Relaxed structures from a DFT study of these cases:
- bis(tert-butylimido)bis(dimethylamido)molybdenum adsorbed on a full inhibitor layer of ethanol (bound by EtOH → C2H5O* + ½ H2; 6.7 per nm²) on bare W(110)
- the reaction [C2H5O]* + Mo(NtBu)2(NMe2)2 → NMe2* + [C2H5O]Mo(NtBu)2(NMe2) (Mo(NtBu)2(NMe2)2 = bis(tert-butylimido)bis(dimethylamido)molybdenum) at a full inhibitor layer of ethanol (bound by EtOH → C2H5O* + ½ H2; 6.7 per nm²) on bare W(110)
- the reaction Mo(NtBu)2(NMe2)2 → Mo(NtBu)2(NMe2)* + NMe2* (Mo(NtBu)2(NMe2)2 = bis(tert-butylimido)bis(dimethylamido)molybdenum) at a full inhibitor layer of ethanol (bound by EtOH → C2H5O* + ½ H2; 6.7 per nm²) on bare W(110)
- the reaction Mo(NtBu)2(NMe2)2 → Mo(NtBu)(NMe2)2* + NtBu* (Mo(NtBu)2(NMe2)2 = bis(tert-butylimido)bis(dimethylamido)molybdenum) at a full inhibitor layer of ethanol (bound by EtOH → C2H5O* + ½ H2; 6.7 per nm²) on bare W(110)
- bis(tert-butylimido)bis(dimethylamido)molybdenum adsorbed on a full inhibitor layer of ethanol (bound by EtOH → C2H5O* + ½ H2; 6.7 per nm²), less one molecule per cell, on bare W(110)
- the reaction Mo(NtBu)2(NMe2)2 → Mo(NtBu)2(NMe2)* + NMe2* (Mo(NtBu)2(NMe2)2 = bis(tert-butylimido)bis(dimethylamido)molybdenum) at a full inhibitor layer of ethanol (bound by EtOH → C2H5O* + ½ H2; 6.7 per nm²), less one molecule per cell, on bare W(110)
- the reaction [C2H5O]* + Mo(NtBu)2(NMe2)2 → NMe2* + [C2H5O]Mo(NtBu)2(NMe2) (Mo(NtBu)2(NMe2)2 = bis(tert-butylimido)bis(dimethylamido)molybdenum) at a full inhibitor layer of ethanol (bound by EtOH → C2H5O* + ½ H2; 6.7 per nm²), less one molecule per cell, on bare W(110)
- the reaction Mo(NtBu)2(NMe2)2 → Mo(NtBu)(NMe2)2* + NtBu* (Mo(NtBu)2(NMe2)2 = bis(tert-butylimido)bis(dimethylamido)molybdenum) at a full inhibitor layer of ethanol (bound by EtOH → C2H5O* + ½ H2; 6.7 per nm²), less one molecule per cell, on bare W(110)

They can include metastable forms and reference structures, such as a clean host or a free molecule. Learned potentials proposed many of the starting structures, and made any amorphous part.

A slab (C20H50O10W84), relaxed in r2SCAN+rVV10 with the first 42 atoms held:
164
Lattice="12.9382 0 0 -5.9863 11.47 0 0 0 25" pbc="T T F"
W 3.862 0.273 6
W 11.586 0.819 6
W 6.373 1.365 6
W 1.159 1.912 6
W 8.883 2.458 6
W 3.669 3.004 6
W -1.545 3.55 6
W 6.179 4.096 6
W 0.965 4.643 6
W 8.69 5.189 6
W 3.476 5.735 6
W -1.738 6.281 6
W 5.986 6.827 6
W 0.772 7.374 6
W 8.497 7.92 6
W 3.283 8.466 6
W -1.931 9.012 6
W 5.793 9.558 6
W 0.579 10.104 6
W -4.635 10.651 6
W 3.09 11.197 6
W 0 0 8.235
W 7.724 0.546 8.235
W 2.51 1.092 8.235
W 10.235 1.639 8.235
W 5.021 2.185 8.235
W -0.193 2.731 8.235
W 7.531 3.277 8.235
W 2.317 3.823 8.235
W 10.042 4.37 8.235
W 4.828 4.916 8.235
W -0.386 5.462 8.235
W 7.338 6.008 8.235
W 2.124 6.554 8.235
W -3.09 7.101 8.235
W 4.635 7.647 8.235
W -0.579 8.193 8.235
W 7.145 8.739 8.235
W 1.931 9.285 8.235
W -3.283 9.832 8.235
W 4.441 10.378 8.235
W -0.772 10.924 8.235
W 5.984 6.839 10.446
W 3.27 8.461 10.449
W 3.854 0.274 10.485
W 11.591 0.823 10.491
W 6.367 1.368 10.474
W 1.161 1.885 10.495
W 8.879 2.459 10.482
W 3.672 2.998 10.496
W -1.538 3.55 10.467
W 6.195 4.134 10.472
W 0.977 4.631 10.452
W 8.695 5.188 10.466
W 3.483 5.749 10.481
W -1.736 6.258 10.466
W 0.762 7.359 10.474
W 8.487 7.88 10.493
W -1.941 9.003 10.454
W 5.787 9.546 10.507
W 0.584 10.128 10.465
W -4.646 10.65 10.504
W 3.087 11.206 10.45
W 10.302 1.679 12.617
W 5.034 2.271 12.644
W -0.071 2.7 12.603
W 7.563 3.313 12.567
W 4.867 4.989 12.573
W 2.054 6.543 12.619
W -3.082 7.094 12.616
W -0.551 8.185 12.593
W 7.066 8.716 12.629
W 1.946 9.384 12.587
W -3.226 9.76 12.631
W 4.327 10.352 12.568
W -0.837 10.94 12.613
W 2.459 0.952 12.717
W 2.304 3.841 12.674
W 10.106 4.316 12.677
W -0.394 5.416 12.673
W 7.69 0.562 12.806
W 4.597 7.664 12.847
W 7.345 6.004 12.86
W -5.921 11.428 12.856
O 11.003 0.206 14.05
O 1.204 8.048 14.038
O 4.311 0.921 14.077
O 3.933 3.83 14.124
O -1.655 5.04 14.356
O -3.025 8.185 14.368
O 7.034 9.919 14.39
O 7.773 0.802 14.752
O 7.431 5.999 14.79
O 4.405 7.875 14.766
H -0.825 3.313 15.115
H -1.351 7.269 15.116
H -1.315 9.05 15.105
H -4.039 10.159 15.201
H 6.985 2.635 15.272
H 3.71 5.478 15.314
C -1.947 8.173 15.304
H 8.733 2.488 15.357
C 4.698 11.381 15.432
H 5.67 0.543 15.547
C 4.686 1.004 15.471
C -1.38 4.198 15.468
C 3.894 4.408 15.451
C 1.343 7.989 15.477
C -5.007 9.747 15.495
H 3.619 11.227 15.469
C 7.801 1.94 15.563
H 8.508 4.441 15.564
H 9.296 6.004 15.627
H 8.06 8.673 15.636
H 4.783 2.061 15.722
H 1.871 3.771 15.735
C 8.329 5.506 15.75
H 2.297 7.498 15.665
H 2.129 9.971 15.712
H 5.205 10.448 15.66
H 0.536 7.356 15.848
H 10.601 3.845 15.865
H 4.892 4.283 15.889
H 5.51 6.562 15.893
C 5.181 7.601 15.914
H 6.09 8.203 15.867
H 0.386 9.883 15.904
H 2.669 0.683 16.131
H 12.107 1.372 16.122
H 0.337 5.298 16.126
C 1.32 9.357 16.106
H -2.288 10.716 16.174
C 3.676 0.319 16.345
C 11.096 1.034 16.349
H 10.425 1.883 16.251
C 2.804 3.8 16.304
C -0.599 4.922 16.539
H 3.034 2.788 16.631
H 0.47 0.013 16.68
C -2.383 8.174 16.759
C 7.493 10.403 16.784
C 7.707 1.598 17.04
H -1.17 5.755 16.951
H -2.951 7.28 17.013
H -2.99 9.041 17.012
H 2.65 4.421 17.191
C 7.795 5.708 17.156
C 4.424 7.904 17.193
H 4.039 8.926 17.192
H 1.442 9.26 17.189
H 6.543 10.017 17.156
H 8.496 0.9 17.324
H 6.748 1.142 17.292
H 6.855 5.17 17.3
H 3.581 7.223 17.338
H 3.906 0.506 17.397
H 11.068 0.691 17.386
H -0.361 4.232 17.353
H 7.615 6.767 17.36
H -1.489 8.2 17.388
H -4.689 10.195 17.547
H 7.822 2.506 17.638
H 8.518 5.335 17.887
H 5.095 7.788 18.049

A slab (C32H80MoN4O10W84, net moment 0.9 μB), relaxed in r2SCAN+rVV10 with the first 42 atoms held:
211
Lattice="12.9382 0 0 -5.9863 11.47 0 0 0 32.5" pbc="T T F"
W 3.862 0.273 6
W 11.586 0.819 6
W 6.373 1.365 6
W 1.159 1.912 6
W 8.883 2.458 6
W 3.669 3.004 6
W -1.545 3.55 6
W 6.179 4.096 6
W 0.965 4.643 6
W 8.69 5.189 6
W 3.476 5.735 6
W -1.738 6.281 6
W 5.986 6.827 6
W 0.772 7.374 6
W 8.497 7.92 6
W 3.283 8.466 6
W -1.931 9.012 6
W 5.793 9.558 6
W 0.579 10.104 6
W -4.635 10.651 6
W 3.09 11.197 6
W 0 0 8.235
W 7.724 0.546 8.235
W 2.51 1.092 8.235
W 10.235 1.639 8.235
W 5.021 2.185 8.235
W -0.193 2.731 8.235
W 7.531 3.277 8.235
W 2.317 3.823 8.235
W 10.042 4.37 8.235
W 4.828 4.916 8.235
W -0.386 5.462 8.235
W 7.338 6.008 8.235
W 2.124 6.554 8.235
W -3.09 7.101 8.235
W 4.635 7.647 8.235
W -0.579 8.193 8.235
W 7.145 8.739 8.235
W 1.931 9.285 8.235
W -3.283 9.832 8.235
W 4.441 10.378 8.235
W -0.772 10.924 8.235
W 5.982 6.841 10.447
W 3.267 8.463 10.446
W -1.938 8.998 10.449
W 3.86 0.275 10.482
W 11.603 0.842 10.501
W 6.37 1.369 10.474
W 1.169 1.902 10.52
W 8.879 2.461 10.481
W 3.68 2.992 10.51
W -1.54 3.544 10.467
W 6.188 4.125 10.47
W 0.968 4.619 10.477
W 8.691 5.189 10.458
W 3.477 5.739 10.476
W -1.739 6.256 10.463
W 0.761 7.36 10.461
W 8.484 7.883 10.486
W 5.784 9.545 10.502
W 0.587 10.132 10.468
W -4.647 10.649 10.488
W 3.091 11.212 10.453
W 10.315 1.709 12.62
W 7.553 3.323 12.566
W 4.845 4.976 12.553
W -0.449 5.447 12.626
W 2.047 6.544 12.6
W -3.092 7.091 12.612
W -0.538 8.186 12.594
W 7.072 8.74 12.63
W 1.954 9.387 12.588
W -3.205 9.733 12.616
W 4.332 10.351 12.562
W -0.788 10.921 12.593
W 2.517 0.909 12.671
W 5.057 2.27 12.707
W -0.079 2.712 12.73
W 10.07 4.325 12.679
W 7.691 0.574 12.817
W 2.303 3.858 12.764
W 7.322 6.028 12.83
W 4.591 7.676 12.833
W -5.911 11.452 12.794
O 10.979 0.2 14.033
O 1.223 8.026 14.038
O 4.218 0.944 14.141
O 4.087 3.814 14.195
O -1.876 5.118 14.373
O -3.064 8.217 14.356
O 7.075 9.979 14.378
N 1.143 3.243 14.521
O 4.382 7.908 14.747
O 7.815 0.763 14.766
H 1.637 1.199 14.848
O 7.302 6.188 14.772
H -1.142 8.692 14.92
H 0.43 5.185 15.017
H -1.626 10.59 15.038
H 5.492 4.986 15.138
H -4.016 10.318 15.214
C 4.641 0.156 15.278
H 5.729 0.217 15.317
C 4.469 4.648 15.333
H 3.82 5.527 15.293
H -1.67 7.029 15.26
C -1.985 8.072 15.277
C 1.678 2.171 15.361
H 6.574 2.28 15.393
H -1.165 3.469 15.381
C 1.041 4.39 15.441
H 3.619 11.066 15.42
C 4.674 11.341 15.402
H 8.294 2.599 15.515
H 10.062 3.762 15.541
C -1.904 4.259 15.523
C 1.324 7.896 15.474
C -4.973 9.857 15.494
H 2.706 2.38 15.643
H 9.151 6.16 15.618
H 8.152 8.793 15.635
H 5.281 10.476 15.645
C 7.538 1.809 15.656
H 8.265 4.642 15.701
H 2.022 4.82 15.653
H 2.288 7.424 15.669
C 8.16 5.732 15.783
H 0.527 7.217 15.791
H 6.051 8.38 15.812
H 1.965 9.925 15.782
C 5.129 7.81 15.936
H 11.915 1.451 16.13
H 5.438 6.778 16.084
H 0.246 9.675 16.064
H 10.193 1.824 16.161
C 1.231 9.223 16.178
C 10.925 1.035 16.316
H 1.081 2.066 16.279
H 0.62 4.075 16.402
H 2.96 0.359 16.646
C 4.037 0.517 16.617
H 0.365 0.074 16.706
C 4.422 4.021 16.706
C -2.333 8.461 16.699
H 5.177 3.243 16.825
C -1.698 4.987 16.839
H -0.805 5.614 16.84
H -2.6 9.511 16.797
C -5.458 10.472 16.79
H 4.256 1.539 16.907
H 3.442 3.632 16.976
H 3.953 9.29 17.011
C 7.527 1.335 17.099
H -2.545 5.617 17.1
H -3.165 7.861 17.073
C 7.659 6.08 17.175
C 4.365 8.29 17.156
H 1.419 9.074 17.245
H 6.567 10.009 17.165
H 6.745 0.593 17.266
H 7.512 7.156 17.296
H -1.463 8.261 17.332
H 10.878 0.708 17.358
H 8.481 0.882 17.37
H 4.646 4.815 17.423
H 6.714 5.58 17.392
H 3.551 7.615 17.428
H -1.496 11.329 17.365
H -4.681 10.314 17.544
H -1.569 4.245 17.633
H 7.347 2.18 17.77
H 8.383 5.746 17.924
H 5.049 8.325 18.009
H -0.132 2.084 18.228
H 2.365 2.215 18.494
H 5.362 6.381 19.173
C -0.223 2.03 19.314
Mo 1.279 5.878 19.343
H -2.261 7.423 19.394
H -0.548 9.216 19.393
N 0.831 4.187 19.499
H -0.183 0.979 19.612
C 2.26 2.224 19.581
H -1.195 2.439 19.596
H -1.742 5.75 19.684
N -0.187 7.157 19.656
H 5.008 4.78 19.839
H 1.122 8.795 19.823
H 2.347 1.197 19.945
C 0.908 2.828 19.972
H 3.075 2.82 19.998
N 2.827 6.334 20.03
C -1.56 6.789 19.953
C 0.076 8.544 20
C 5.196 5.824 20.095
H 4.396 8.462 20.303
H 6.103 5.88 20.702
C 4.002 6.404 20.86
H -1.776 6.92 21.022
H -0.156 8.742 21.056
C 4.266 7.874 21.212
C 0.739 2.821 21.494
H -0.217 3.271 21.768
H 5.166 7.969 21.824
H 3.421 8.284 21.769
H 0.769 1.799 21.879
H 3.598 4.545 21.889
H 1.536 3.399 21.964
C 3.763 5.595 22.137
H 2.882 5.967 22.663
H 4.626 5.665 22.803

A slab (C20H50O10W84), relaxed in r2SCAN+rVV10 with the first 42 atoms held:
164
Lattice="12.9382 0 0 -5.9863 11.47 0 0 0 25" pbc="T T F"
W 3.862 0.273 6
W 11.586 0.819 6
W 6.373 1.365 6
W 1.159 1.912 6
W 8.883 2.458 6
W 3.669 3.004 6
W -1.545 3.55 6
W 6.179 4.096 6
W 0.965 4.643 6
W 8.69 5.189 6
W 3.476 5.735 6
W -1.738 6.281 6
W 5.986 6.827 6
W 0.772 7.374 6
W 8.497 7.92 6
W 3.283 8.466 6
W -1.931 9.012 6
W 5.793 9.558 6
W 0.579 10.104 6
W -4.635 10.651 6
W 3.09 11.197 6
W 0 0 8.235
W 7.724 0.546 8.235
W 2.51 1.092 8.235
W 10.235 1.639 8.235
W 5.021 2.185 8.235
W -0.193 2.731 8.235
W 7.531 3.277 8.235
W 2.317 3.823 8.235
W 10.042 4.37 8.235
W 4.828 4.916 8.235
W -0.386 5.462 8.235
W 7.338 6.008 8.235
W 2.124 6.554 8.235
W -3.09 7.101 8.235
W 4.635 7.647 8.235
W -0.579 8.193 8.235
W 7.145 8.739 8.235
W 1.931 9.285 8.235
W -3.283 9.832 8.235
W 4.441 10.378 8.235
W -0.772 10.924 8.235
W 6.181 4.096 10.424
W 3.868 0.269 10.474
W 11.589 0.824 10.471
W 6.389 1.389 10.495
W 1.164 1.921 10.477
W 8.881 2.437 10.495
W 3.655 3.009 10.497
W -1.551 3.549 10.477
W 0.955 4.641 10.486
W 8.682 5.171 10.469
W 3.459 5.723 10.479
W -1.732 6.293 10.459
W 5.993 6.835 10.452
W 0.765 7.381 10.478
W 8.503 7.924 10.484
W 3.287 8.466 10.456
W -1.933 9.003 10.478
W 5.791 9.56 10.487
W 0.585 10.101 10.489
W -4.635 10.641 10.49
W 3.092 11.19 10.479
W 0.022 0.117 12.628
W 5.126 2.215 12.588
W 10.001 4.425 12.552
W 4.846 4.902 12.626
W 7.261 6.005 12.558
W 2.174 6.459 12.622
W -3.095 7.109 12.647
W 4.673 7.64 12.586
W 4.462 10.285 12.634
W -0.823 10.904 12.608
W 7.749 0.539 12.691
W 2.445 1.034 12.682
W 10.185 1.671 12.686
W -0.301 2.73 12.655
W 2.365 3.733 12.729
W -0.342 5.483 12.685
W -0.538 8.134 12.681
W 7.141 8.699 12.748
W 2.011 9.287 12.675
W -3.214 9.902 12.658
W 7.509 3.404 12.941
O 5.908 0.764 14.06
O 3.22 5.169 14.077
O -4.013 8.553 14.095
O 6.227 10.264 14.056
O 8.89 1.22 14.332
O -0.129 4.108 14.309
O 0.733 8.841 14.31
O 2.598 2.327 14.353
O 7.566 3.629 14.806
H -2.018 4.277 15.099
H 1.17 7.009 15.141
H 0.773 1.863 15.181
H 3.66 11.016 15.267
C 8.869 0.301 15.428
C -1.007 4.006 15.435
H 8.853 5.097 15.377
H -2.604 6.626 15.437
H -5.226 10.525 15.407
H 1.936 11.228 15.386
C 5.58 0.97 15.463
H 4.679 1.583 15.466
C 1.766 2.194 15.515
C 3.425 5.433 15.501
C 1.015 8.048 15.471
C -3.934 8.323 15.546
C 6.661 10.244 15.46
H 5.287 4.384 15.57
H 3.881 6.427 15.568
H -1.794 8.182 15.633
H -1.046 2.957 15.75
H 3.1 8.597 15.651
H -1.432 10.572 15.687
H 11.728 0.685 15.83
C 8.391 4.195 15.806
H 8.09 7.768 15.804
H 6.519 9.2 15.773
H 6.396 1.559 15.883
C -2.673 7.604 15.921
H 2.547 0.256 16.013
H 1.665 3.185 15.963
H 9.188 3.476 16.018
H 2.431 5.434 15.959
H -3.953 9.3 16.027
C 4.349 4.432 16.128
H 0.115 8.054 16.095
H 3.909 3.44 16.178
H -0.502 5.933 16.237
H 0.25 10.521 16.219
C -0.643 11.141 16.188
O 6.078 7.36 16.289
C 2.198 8.536 16.267
C 5.922 11.206 16.342
C 2.322 1.203 16.51
C -0.568 4.899 16.571
H 2.015 9.51 16.724
H 4.981 10.79 16.687
C 9.009 0.992 16.764
H 9.941 1.553 16.832
H 6.911 5.367 16.812
H 8.181 1.677 16.944
H 3.228 1.565 16.997
H 0.402 4.598 16.971
C 7.613 4.561 17.044
H -2.665 7.457 17.005
H 4.593 4.778 17.135
H 2.396 7.83 17.075
H -0.959 11.35 17.213
H 6.532 11.399 17.228
H 1.579 1.019 17.288
H 7.074 3.698 17.445
H -1.3 4.847 17.381
H 9.009 0.242 17.56
C 6.304 7.743 17.58
H 6.974 8.642 17.665
H 8.307 4.912 17.812
H 4.493 8.901 17.88
H 6.845 6.966 18.171
H 4.364 7.212 18.382
C 5.03 8.08 18.363
H 5.254 8.368 19.396

A slab (C32H80MoN4O10W84), relaxed in r2SCAN+rVV10 with the first 42 atoms held:
211
Lattice="12.9382 0 0 -5.9863 11.47 0 0 0 32.5" pbc="T T F"
W 3.862 0.273 6
W 11.586 0.819 6
W 6.373 1.365 6
W 1.159 1.912 6
W 8.883 2.458 6
W 3.669 3.004 6
W -1.545 3.55 6
W 6.179 4.096 6
W 0.965 4.643 6
W 8.69 5.189 6
W 3.476 5.735 6
W -1.738 6.281 6
W 5.986 6.827 6
W 0.772 7.374 6
W 8.497 7.92 6
W 3.283 8.466 6
W -1.931 9.012 6
W 5.793 9.558 6
W 0.579 10.104 6
W -4.635 10.651 6
W 3.09 11.197 6
W 0 0 8.235
W 7.724 0.546 8.235
W 2.51 1.092 8.235
W 10.235 1.639 8.235
W 5.021 2.185 8.235
W -0.193 2.731 8.235
W 7.531 3.277 8.235
W 2.317 3.823 8.235
W 10.042 4.37 8.235
W 4.828 4.916 8.235
W -0.386 5.462 8.235
W 7.338 6.008 8.235
W 2.124 6.554 8.235
W -3.09 7.101 8.235
W 4.635 7.647 8.235
W -0.579 8.193 8.235
W 7.145 8.739 8.235
W 1.931 9.285 8.235
W -3.283 9.832 8.235
W 4.441 10.378 8.235
W -0.772 10.924 8.235
W 3.277 8.465 10.437
W 3.867 0.264 10.483
W 11.585 0.825 10.473
W 6.378 1.386 10.48
W 1.157 1.908 10.487
W 8.883 2.464 10.464
W 3.663 3 10.498
W -1.543 3.557 10.469
W 6.195 4.106 10.45
W 0.956 4.637 10.477
W 8.686 5.183 10.481
W 3.465 5.72 10.456
W -1.733 6.293 10.473
W 6.008 6.836 10.469
W 0.763 7.372 10.465
W 8.501 7.912 10.502
W -1.933 9.011 10.479
W 5.797 9.562 10.486
W 0.577 10.095 10.475
W -4.645 10.631 10.485
W 3.082 11.196 10.477
W 4.611 7.73 12.546
W 7.772 0.532 12.591
W 2.43 1.006 12.649
W 5.13 2.193 12.631
W 10.007 4.395 12.569
W 4.799 4.909 12.582
W 2.184 6.46 12.6
W -0.514 8.136 12.649
W 4.329 10.371 12.605
W 0.033 0.054 12.665
W 10.272 1.722 12.653
W -0.287 2.711 12.665
W 2.362 3.736 12.731
W -0.328 5.451 12.678
W 7.222 6.084 12.707
W -3.06 7.112 12.683
W 1.919 9.232 12.678
W -3.2 9.843 12.653
W -0.773 10.942 12.667
W 7.526 3.335 12.838
W 7.112 8.737 12.799
O 9.477 0.354 14.094
O 3.163 5.147 14.108
O 5.16 0.838 14.308
O 2.654 2.32 14.29
O -0.028 4.069 14.331
O 6.688 10.222 14.31
O -3.273 8.54 14.359
O 0.766 8.699 14.373
H 4.633 7.315 14.538
N 6.836 7.264 14.508
O 7.497 3.634 14.768
H 7.102 1.011 14.996
H 1.304 6.803 14.992
H -1.436 9.096 15.101
H -1.868 4.389 15.183
H 8.723 6.687 15.238
C 5.551 7.509 15.155
H 1.013 1.656 15.321
H -4.57 10.898 15.263
C 6.072 0.955 15.393
C 1.001 7.772 15.426
H 2.581 10.53 15.365
H 4.35 10.495 15.4
C 3.476 11.155 15.374
C 1.985 2.117 15.534
H 9.244 2.87 15.519
C -0.908 3.935 15.458
H 5.397 4.717 15.453
C 3.297 5.171 15.544
H 5.485 8.53 15.546
C -2.436 8.848 15.477
C 7.436 10.388 15.521
H -1.095 2.867 15.625
H 9.089 4.613 15.591
C 7.726 6.88 15.606
H 4.368 3.325 15.679
C 8.529 3.674 15.721
H 3.401 6.216 15.833
H 0.143 10.333 15.837
H 3.108 0.343 15.949
H 5.895 1.918 15.88
H 0.044 7.596 15.919
H 7.701 9.397 15.891
H -2.829 9.758 15.942
H 1.793 3.089 15.984
C 4.495 4.366 15.965
H 2.359 4.811 15.97
H -2.074 6.795 16.048
H 5.399 6.813 15.989
H 2.99 8.413 15.959
H 12.292 0.636 16.126
H 7.333 5.967 16.062
H 7.765 7.642 16.392
C 2.021 8.249 16.437
C -0.036 11.272 16.361
C 2.816 1.261 16.459
H -0.064 5.615 16.52
C -2.338 7.746 16.518
C 9.457 0.592 16.577
H 8.541 1.17 16.637
H 10.305 1.275 16.581
C 6.653 11.164 16.551
C -0.368 4.587 16.713
H 3.727 1.771 16.767
H -1.02 11.236 16.827
H 1.709 9.174 16.926
H 5.786 10.605 16.907
H 4.664 4.44 17.042
C 7.991 3.597 17.139
H 0.481 4.045 17.131
H -3.256 7.611 17.087
H 2.14 7.485 17.211
H -1.548 8.01 17.229
H 0.708 11.379 17.155
H 7.352 2.724 17.287
H 2.244 1.011 17.356
H 7.398 4.473 17.405
H -5.655 11.38 17.416
H -1.156 4.606 17.472
H 3.535 11.435 17.472
H 8.824 3.528 17.845
H 6.885 8.909 17.958
H 4.462 8.607 18.099
H 2.659 4.922 18.414
H 3.969 2.834 18.89
H 9.883 5.269 19.028
H 7.942 7.924 18.988
C 6.999 8.465 18.953
C 4.614 8.238 19.123
N 5.896 7.57 19.231
O 5.158 4.432 19.278
C 2.731 4.515 19.425
H 3.795 7.553 19.35
C 3.992 3.688 19.578
H 1.844 3.903 19.611
H 7.035 9.292 19.679
H 4.545 9.097 19.809
H -2.927 6.827 19.855
C -2.89 5.745 19.996
H 2.731 5.343 20.139
Mo 5.981 5.883 20.219
H 8.92 3.251 20.282
H -1.895 5.478 20.358
N 7.693 5.599 20.428
H 4.063 3.291 20.598
C 8.977 5.295 21
C 9.066 3.782 21.223
H 10.042 3.514 21.634
N 5.122 6.098 21.732
H 8.291 3.46 21.922
H 9.062 7.117 22.168
C 9.155 6.041 22.325
H 2.947 7.332 22.633
H -2.8 5.834 22.754
H 2.766 5.588 22.872
H 8.391 5.73 23.038
H 5.199 8.434 22.996
C 4.796 6.31 23.116
C 3.276 6.482 23.232
H 6.587 7.463 23.507
H 4.756 4.194 23.582
C 5.507 7.578 23.599
H 6.327 4.962 23.847
C 5.249 5.1 23.94
H 2.987 6.653 24.271
H 5.262 7.78 24.645
H 5.002 5.238 24.995

A slab (C20H51NO9W84), relaxed in r2SCAN+rVV10 with the first 42 atoms held:
165
Lattice="12.9382 0 0 -5.9863 11.47 0 0 0 32.5" pbc="T T F"
W 3.862 0.273 6
W 11.586 0.819 6
W 6.373 1.365 6
W 1.159 1.912 6
W 8.883 2.458 6
W 3.669 3.004 6
W -1.545 3.55 6
W 6.179 4.096 6
W 0.965 4.643 6
W 8.69 5.189 6
W 3.476 5.735 6
W -1.738 6.281 6
W 5.986 6.827 6
W 0.772 7.374 6
W 8.497 7.92 6
W 3.283 8.466 6
W -1.931 9.012 6
W 5.793 9.558 6
W 0.579 10.104 6
W -4.635 10.651 6
W 3.09 11.197 6
W 0 0 8.235
W 7.724 0.546 8.235
W 2.51 1.092 8.235
W 10.235 1.639 8.235
W 5.021 2.185 8.235
W -0.193 2.731 8.235
W 7.531 3.277 8.235
W 2.317 3.823 8.235
W 10.042 4.37 8.235
W 4.828 4.916 8.235
W -0.386 5.462 8.235
W 7.338 6.008 8.235
W 2.124 6.554 8.235
W -3.09 7.101 8.235
W 4.635 7.647 8.235
W -0.579 8.193 8.235
W 7.145 8.739 8.235
W 1.931 9.285 8.235
W -3.283 9.832 8.235
W 4.441 10.378 8.235
W -0.772 10.924 8.235
W 3.276 8.465 10.436
W 3.867 0.264 10.482
W 11.585 0.825 10.472
W 6.378 1.386 10.479
W 1.157 1.907 10.49
W 8.882 2.464 10.463
W 3.662 3 10.497
W -1.543 3.558 10.468
W 6.194 4.106 10.451
W 0.958 4.636 10.479
W 8.687 5.183 10.48
W 3.464 5.72 10.455
W -1.733 6.293 10.473
W 6.008 6.836 10.469
W 0.763 7.372 10.467
W 8.501 7.913 10.502
W -1.932 9.011 10.48
W 5.797 9.563 10.486
W 0.578 10.096 10.475
W -4.645 10.632 10.487
W 3.082 11.197 10.475
W 4.613 7.73 12.543
W 7.77 0.534 12.593
W 10.276 1.723 12.649
W 5.128 2.193 12.629
W 10.007 4.394 12.569
W 4.794 4.905 12.583
W 2.184 6.454 12.602
W -0.51 8.136 12.647
W -3.199 9.843 12.65
W 4.33 10.372 12.597
W 0.033 0.048 12.676
W 2.434 1.006 12.652
W -0.286 2.708 12.662
W 2.368 3.733 12.738
W -0.328 5.451 12.681
W 7.226 6.088 12.708
W -3.06 7.11 12.683
W 1.921 9.235 12.677
W -0.771 10.946 12.667
W 7.525 3.335 12.832
W 7.107 8.74 12.802
O 9.474 0.374 14.083
O 3.174 5.141 14.122
O 5.159 0.843 14.309
O 2.62 2.314 14.307
O -0.029 4.063 14.326
O 6.723 10.212 14.331
O -3.249 8.541 14.354
O 0.781 8.708 14.372
H 4.609 7.271 14.504
N 6.819 7.265 14.507
O 7.485 3.649 14.766
H 7.106 1.026 14.991
H 1.309 6.817 15.008
C 5.519 7.491 15.129
H -1.387 9.052 15.07
H -1.885 4.304 15.166
H 0.974 1.599 15.302
H 8.71 6.776 15.294
H -4.552 10.927 15.289
C 6.076 0.969 15.39
C 1.015 7.791 15.435
H 2.692 10.519 15.395
H 4.465 10.563 15.352
C 3.56 11.18 15.363
C 1.927 2.094 15.536
H 9.242 2.883 15.495
C -0.903 3.911 15.455
H 5.433 8.509 15.521
C -2.396 8.868 15.455
C 7.508 10.321 15.527
H -1.029 2.839 15.649
H 9.085 4.627 15.575
H 5.364 4.699 15.609
C 3.254 5.153 15.56
C 7.688 6.89 15.626
H 4.316 3.303 15.691
C 8.528 3.686 15.706
H 7.867 9.326 15.78
H 0.147 10.35 15.842
H 5.897 1.934 15.872
H 2.299 4.797 15.948
H 3.358 6.194 15.863
H 0.058 7.628 15.933
H -2.745 9.819 15.87
H 3.128 0.379 15.969
H 1.689 3.059 15.977
C 4.424 4.33 16.029
H 7.334 5.937 16.026
H 5.362 6.79 15.956
H 3.011 8.421 15.958
H -2.131 6.833 16.127
H 12.344 0.44 16.425
H 7.644 7.62 16.446
C 2.04 8.275 16.437
C -0.025 11.291 16.365
C 2.76 1.264 16.485
H 10.379 1.342 16.514
H -0.157 5.664 16.463
C -2.356 7.817 16.548
C 9.559 0.625 16.558
H 8.624 1.167 16.654
C -0.406 4.629 16.691
C 6.727 10.913 16.674
H -1.003 11.261 16.843
H 3.623 1.814 16.859
H 1.735 9.212 16.905
H 5.877 10.285 16.95
C 8.007 3.6 17.131
H 0.469 4.148 17.132
H 4.489 4.35 17.121
H -3.287 7.754 17.109
H 0.73 11.398 17.149
H 2.15 7.528 17.228
H 2.156 0.958 17.342
H 7.407 2.701 17.286
H -1.563 8.079 17.254
H 7.38 4.457 17.381
H -1.198 4.631 17.446
H 9.692 0.012 17.454
H -5.564 10.993 17.55
H 8.845 3.574 17.833
